Crystal record: Hf3ZrZn2In5 (Pm)

This crystal was derived from Zr4Zn2In5 (P2/m; itself a constructed crystal) by replacing 75% of the Zr by Hf in an ordered pattern.

Method
r2SCAN: meta-GGA DFT (our DFT code), gave the structure
PBEsol: plane-wave DFT (our DFT code), relaxed for itself
PET-OMat-S: machine-learned potential, relaxed for itself
rVV10: plane-wave DFT (VASP), at the r2SCAN geometry

Computing times, on virtual CPUs of a shared AMD EPYC server
Method | k-points | One run
r2SCAN (our DFT code) | 4×9×3 | 2 min on 1 CPU
PBEsol (our DFT code) | 4×9×3 | 82 s on 1 CPU
rVV10 (VASP) | 4×9×3 | not given
r2SCAN+SOC (our DFT code) | 4×9×3 | 1.8 min on 4 CPUs
PET-OMat-S | n/a | under 1 s on 1 CPU
One run is the wall time to compute the 11-atom cell from scratch, at fixed geometry with those k-points, plus any analysis of its bands, orbitals and charges, which differs between methods.

The density of states is a broadened average over interpolated bands, and can be 20% or more from the value at the Fermi level itself.

Structure
data_Hf3ZrZn2In5
_symmetry_space_group_name_H-M 'Pm'
_symmetry_Int_Tables_number 6
_cell_length_a 7.496
_cell_length_b 3.164
_cell_length_c 9.536
_cell_angle_alpha 90
_cell_angle_beta 94.9
_cell_angle_gamma 90
loop_
_atom_site_label
_atom_site_fract_x
_atom_site_fract_y
_atom_site_fract_z
Zn1 0.4349 0.5 0.3706
Zn2 0.5616 0.5 0.6304
Hf1 0.247 0 0.5573
Zr1 0.7533 0 0.4421
Hf2 0.3314 0 0.127
Hf3 0.6697 0 0.8725
In1 0.0004 0.5 0.0002
In2 0.0617 0.5 0.3109
In3 0.9397 0.5 0.6896
In4 0.322 0.5 0.8412
In5 0.6783 0.5 0.1581

Properties
Property | r2SCAN | PBEsol | PET-OMat-S | rVV10
Formation energy (eV/atom) | −0.288 | −0.252 | −0.196 | n/a
Volume per atom (Å³) | 20.48 | 19.99 | 20.92 | n/a
Bulk modulus (GPa) | 101 | 103 | 89 | n/a
Density of states within 0.4 eV of E_F (states/eV per atom) | 0.37 | 0.45 | n/a | 0.45
Shear modulus (GPa) | 59 | 59 | 49 | n/a
Debye temperature from elasticity (K) | 297 | 295 | 270 | n/a

It has no band gap in r2SCAN.

Stability
At 0 K, PBEsol finds no imaginary vibration at the zone centre.